Relaxed crystal structures

V2Mo3O12 (P21/c), relaxed in r2SCAN+rVV10:
{"group": "P2_1/n", "cell": {"a": 9.129, "b": 9.33, "c": 12.658, "beta": 90.3}, "sites": [["V", "4e", 0.753, 0.4677, 0.3827], ["V", "4e", 0.2472, 0.4654, 0.1226], ["Mo", "4e", 0.1056, 0.1203, 0.1418], ["Mo", "4e", 0.6022, 0.124, 0.3528], ["Mo", "4e", 0.0274, 0.2494, 0.4915], ["O", "4e", 0.9178, 0.1045, 0.1118], ["O", "4e", 0.1514, 0.9984, 0.2416], ["O", "4e", 0.2134, 0.0802, 0.029], ["O", "4e", 0.1492, 0.2987, 0.1804], ["O", "4e", 0.4144, 0.0851, 0.3318], ["O", "4e", 0.7085, 1.0233, 0.2624], ["O", "4e", 0.6515, 0.0761, 0.4817], ["O", "4e", 0.6266, 0.3116, 0.3356], ["O", "4e", 0.1614, 0.137, 0.4352], ["O", "4e", 0.1125, 0.3847, 0.5681], ["O", "4e", 0.9211, 0.3253, 0.3891], ["O", "4e", 0.9141, 0.1474, 0.5755]]}

V2WMo2O12 (P21/c), relaxed in r2SCAN+rVV10:
{"group": "P2_1/n", "cell": {"a": 9.153, "b": 9.337, "c": 12.696, "beta": 90.41}, "sites": [["V", "4e", 0.7523, 0.4686, 0.3837], ["V", "4e", 0.2491, 0.465, 0.123], ["Mo", "4e", 0.105, 0.1209, 0.1418], ["W", "4e", 0.6015, 0.1245, 0.3526], ["Mo", "4e", 0.0267, 0.2493, 0.4915], ["O", "4e", 0.9174, 0.1062, 0.1125], ["O", "4e", 0.1513, 0.999, 0.2411], ["O", "4e", 0.2109, 0.0802, 0.0288], ["O", "4e", 0.1496, 0.2991, 0.1802], ["O", "4e", 0.4132, 0.0857, 0.3327], ["O", "4e", 0.7073, 0.0242, 0.2614], ["O", "4e", 0.6531, 0.0762, 0.4815], ["O", "4e", 0.6249, 0.3128, 0.3352], ["O", "4e", 0.1585, 0.1357, 0.4348], ["O", "4e", 0.1133, 0.385, 0.5665], ["O", "4e", 0.9188, 0.3247, 0.39], ["O", "4e", 0.9148, 0.149, 0.5769]]}

NaV2Mo2O8(AsO4) (P-1), relaxed in r2SCAN+rVV10:
{"group": "P-1", "cell": {"a": 8.914, "b": 8.94, "c": 9.017, "alpha": 61.19, "beta": 60.7, "gamma": 89.34}, "sites": [["Na", "1a", 0, 0, 0], ["Na", "1e", 0.5, 0.5, 0], ["V", "2i", 0.1402, 0.4219, 0.7065], ["V", "2i", 0.3303, 0.0829, 0.2895], ["Mo", "2i", 0.2532, 0.7397, 0.7846], ["Mo", "2i", 0.4623, 0.2566, 0.7837], ["As", "2i", 0.0238, 0.2417, 0.5062], ["O", "2i", 0.0071, 0.2812, 0.6791], ["O", "2i", 0.0329, 0.6139, 0.6498], ["O", "2i", 0.0569, 0.723, 0.9934], ["O", "2i", 0.1138, 0.9693, 0.3435], ["O", "2i", 0.2389, 0.2591, 0.3483], ["O", "2i", 0.2556, 0.5436, 0.7793], ["O", "2i", 0.2664, 0.2377, 0.7757], ["O", "2i", 0.2858, 0.9234, 0.5616], ["O", "2i", 0.3605, 0.5481, 0.4258], ["O", "2i", 0.4051, 0.2555, 0.0019], ["O", "2i", 0.4329, 0.7771, 0.8074], ["O", "2i", 0.462, 0.9274, 0.2071]]}

KV2Mo2O8(AsO4) (P-1), relaxed in r2SCAN+rVV10:
{"group": "P-1", "cell": {"a": 8.675, "b": 9.305, "c": 8.732, "alpha": 63.72, "beta": 61.31, "gamma": 90.41}, "sites": [["K", "1a", 0, 0, 0], ["K", "1e", 0.5, 0.5, 0], ["V", "2i", 0.1449, 0.4427, 0.6891], ["V", "2i", 0.325, 0.0716, 0.3021], ["Mo", "2i", 0.2487, 0.741, 0.7778], ["Mo", "2i", 0.4733, 0.2607, 0.7721], ["As", "2i", 0.0206, 0.2433, 0.5077], ["O", "2i", -0.0024, 0.2986, 0.6768], ["O", "2i", 0.0292, 0.6239, 0.6596], ["O", "2i", 0.039, 0.6817, 1.0065], ["O", "2i", 0.1157, 0.9555, 0.3411], ["O", "2i", 0.2364, 0.2423, 0.3639], ["O", "2i", 0.2981, 0.5768, 0.7239], ["O", "2i", 0.2912, 0.2824, 0.7284], ["O", "2i", 0.2591, 0.9262, 0.5834], ["O", "2i", 0.3363, 0.5609, 0.3919], ["O", "2i", 0.3884, 0.2221, 0.0185], ["O", "2i", 0.425, 0.7951, 0.8055], ["O", "2i", 0.4616, 0.9143, 0.239]]}

KGa2Mo2O8(AsO4) (P-1), no spin, relaxed in r2SCAN+rVV10:
{"group": "P-1", "cell": {"a": 8.467, "b": 9.175, "c": 8.465, "alpha": 64.44, "beta": 62.42, "gamma": 90.85}, "sites": [["K", "1a", 0, 0, 0], ["K", "1e", 0.5, 0.5, 0], ["Ga", "2i", 0.1473, 0.446, 0.6854], ["Ga", "2i", 0.3198, 0.0734, 0.3049], ["Mo", "2i", 0.2442, 0.7376, 0.7781], ["Mo", "2i", 0.4672, 0.2567, 0.7739], ["As", "2i", 0.018, 0.2438, 0.5046], ["O", "2i", -0.0109, 0.3212, 0.6613], ["O", "2i", 0.0489, 0.6406, 0.6624], ["O", "2i", 0.0339, 0.6825, 1.0082], ["O", "2i", 0.1102, 0.9571, 0.3365], ["O", "2i", 0.2393, 0.2463, 0.3659], ["O", "2i", 0.3028, 0.5647, 0.7363], ["O", "2i", 0.2855, 0.2734, 0.7215], ["O", "2i", 0.2693, 0.9325, 0.5792], ["O", "2i", 0.342, 0.5643, 0.3919], ["O", "2i", 0.377, 0.2236, 0.0229], ["O", "2i", 0.4202, 0.7903, 0.8139], ["O", "2i", 0.4633, 0.9207, 0.2294]]}

K2V2Mo2SiO12 (P212121), relaxed in r2SCAN+rVV10:
{"group": "P2_12_12_1", "cell": {"a": 10.151, "b": 10.142, "c": 10.066}, "sites": [["K", "4a", 0.0445, 0.079, 0.0823], ["K", "4a", 0.3202, 0.2626, 0.2727], ["V", "4a", 0.6312, 0.5468, 0.5727], ["V", "4a", 0.8595, 0.8938, 0.8452], ["Si", "4a", 0.6176, 0.4269, 0.2672], ["Mo", "4a", 0.2973, 0.6455, 0.4444], ["Mo", "4a", 0.4345, 0.2546, 0.6137], ["O", "4a", 0.6658, 0.4526, 0.4174], ["O", "4a", 0.7155, 0.5019, 0.165], ["O", "4a", 0.611, 0.2662, 0.2353], ["O", "4a", 0.4716, 0.4898, 0.2479], ["O", "4a", 0.4621, 0.6252, 0.5048], ["O", "4a", 0.2358, 0.8009, 0.4985], ["O", "4a", 0.2218, 0.577, 0.2956], ["O", "4a", 0.2033, 0.5486, 0.5575], ["O", "4a", 0.5406, 0.3873, 0.6527], ["O", "4a", 0.4205, 0.1531, 0.7559], ["O", "4a", 0.2827, 0.308, 0.5441], ["O", "4a", 0.5087, 0.1607, 0.4852]]}

LiV2Mo2O8(AsO4) (P21/c), relaxed in r2SCAN+rVV10:
{"group": "P2_1/n", "cell": {"a": 8.95, "b": 9.12, "c": 12.361, "beta": 91.7}, "sites": [["Li", "4e", 0.3067, 0.2724, 0.315], ["V", "4e", 0.7343, 0.479, 0.385], ["V", "4e", 0.2553, 0.4614, 0.1294], ["As", "4e", 0.1154, 0.1089, 0.1376], ["Mo", "4e", 0.6079, 0.1131, 0.3536], ["Mo", "4e", 0.0276, 0.2508, 0.4842], ["O", "4e", 0.9322, 0.1173, 0.1031], ["O", "4e", 0.145, 0.9719, 0.2302], ["O", "4e", 0.2293, 0.0616, 0.0377], ["O", "4e", 0.1784, 0.2688, 0.1893], ["O", "4e", 0.4184, 0.0704, 0.3169], ["O", "4e", 0.7379, 1.0271, 0.2689], ["O", "4e", 0.6455, 0.0653, 0.4896], ["O", "4e", 0.6125, 0.3053, 0.3439], ["O", "4e", 0.1741, 0.1634, 0.4134], ["O", "4e", 0.1108, 0.3702, 0.5786], ["O", "4e", 0.9102, 0.3391, 0.3866], ["O", "4e", 0.9248, 0.122, 0.5588]]}

KV2Mo2O8(AsO4) (P212121), relaxed in r2SCAN+rVV10:
{"group": "P2_12_12_1", "cell": {"a": 10.142, "b": 10.332, "c": 10.22}, "sites": [["K", "4a", 0.0671, 0.0832, 0.0938], ["V", "4a", 0.6187, 0.5574, 0.5789], ["V", "4a", 0.8654, 0.8817, 0.8466], ["As", "4a", 0.6194, 0.4372, 0.2714], ["Mo", "4a", 0.2824, 0.6354, 0.4524], ["Mo", "4a", 0.432, 0.2551, 0.6107], ["O", "4a", 0.6784, 0.4658, 0.4219], ["O", "4a", 0.7243, 0.5067, 0.1642], ["O", "4a", 0.604, 0.2761, 0.2407], ["O", "4a", 0.4713, 0.508, 0.2594], ["O", "4a", 0.4495, 0.6246, 0.5097], ["O", "4a", 0.2213, 0.7916, 0.4881], ["O", "4a", 0.2266, 0.5876, 0.2937], ["O", "4a", 0.185, 0.5376, 0.5541], ["O", "4a", 0.5269, 0.395, 0.6415], ["O", "4a", 0.4229, 0.1561, 0.7534], ["O", "4a", 0.2746, 0.2989, 0.5502], ["O", "4a", 0.5051, 0.1607, 0.4866]]}

KV2Mo2O8(AsO4) (P1), relaxed in r2SCAN+rVV10:
{"group": "P1", "cell": {"a": 8.746, "b": 9.405, "c": 8.656, "alpha": 63.97, "beta": 60.53, "gamma": 91.68}, "sites": [["K", "1a", 0.0264, -0.0031, -0.0946], ["K", "1a", 0.4778, 0.5018, 0.024], ["V", "1a", 0.1479, 0.442, 0.6909], ["V", "1a", 0.8673, 0.5576, 0.2773], ["V", "1a", 0.3417, 0.0721, 0.3107], ["V", "1a", 0.6443, 0.9276, 0.7081], ["As", "1a", 0.257, 0.7472, 0.7647], ["Mo", "1a", 0.7538, 0.2571, 0.212], ["Mo", "1a", 0.4736, 0.2619, 0.7733], ["Mo", "1a", 0.5265, 0.7395, 0.2344], ["As", "1a", 0.0186, 0.2485, 0.4993], ["Mo", "1a", 0.9693, 0.7506, 0.4908], ["O", "1a", 0.9932, 0.3054, 0.6697], ["O", "1a", 0.0094, 0.7069, 0.2976], ["O", "1a", -0.0035, 0.5947, 0.6754], ["O", "1a", 0.9825, 0.3802, 0.3192], ["O", "1a", 0.0365, 0.6777, -0.0278], ["O", "1a", 0.9796, 0.3127, 0.9951], ["O", "1a", 0.1298, 0.9463, 0.3602], ["O", "1a", 0.8666, 0.0541, 0.6479], ["O", "1a", 0.2331, 0.235, 0.3817], ["O", "1a", 0.7472, 0.7678, 0.6299], ["O", "1a", 0.3074, 0.6139, 0.676], ["O", "1a", 0.6994, 0.4149, 0.2708], ["O", "1a", 0.2995, 0.2927, 0.7227], ["O", "1a", 0.7166, 0.7127, 0.2604], ["O", "1a", 0.2747, 0.9395, 0.5913], ["O", "1a", 0.7098, 0.0684, 0.4247], ["O", "1a", 0.3302, 0.5608, 0.3869], ["O", "1a", 0.6791, 0.435, 0.5913], ["O", "1a", 0.3852, 0.2266, 0.023], ["O", "1a", 0.6085, 0.7853, 0.9827], ["O", "1a", 0.4036, 0.7743, 0.8299], ["O", "1a", 0.5924, 0.2187, 0.1575], ["O", "1a", 0.4705, 0.9143, 0.2437], ["O", "1a", 0.5144, 0.0781, 0.7795]]}
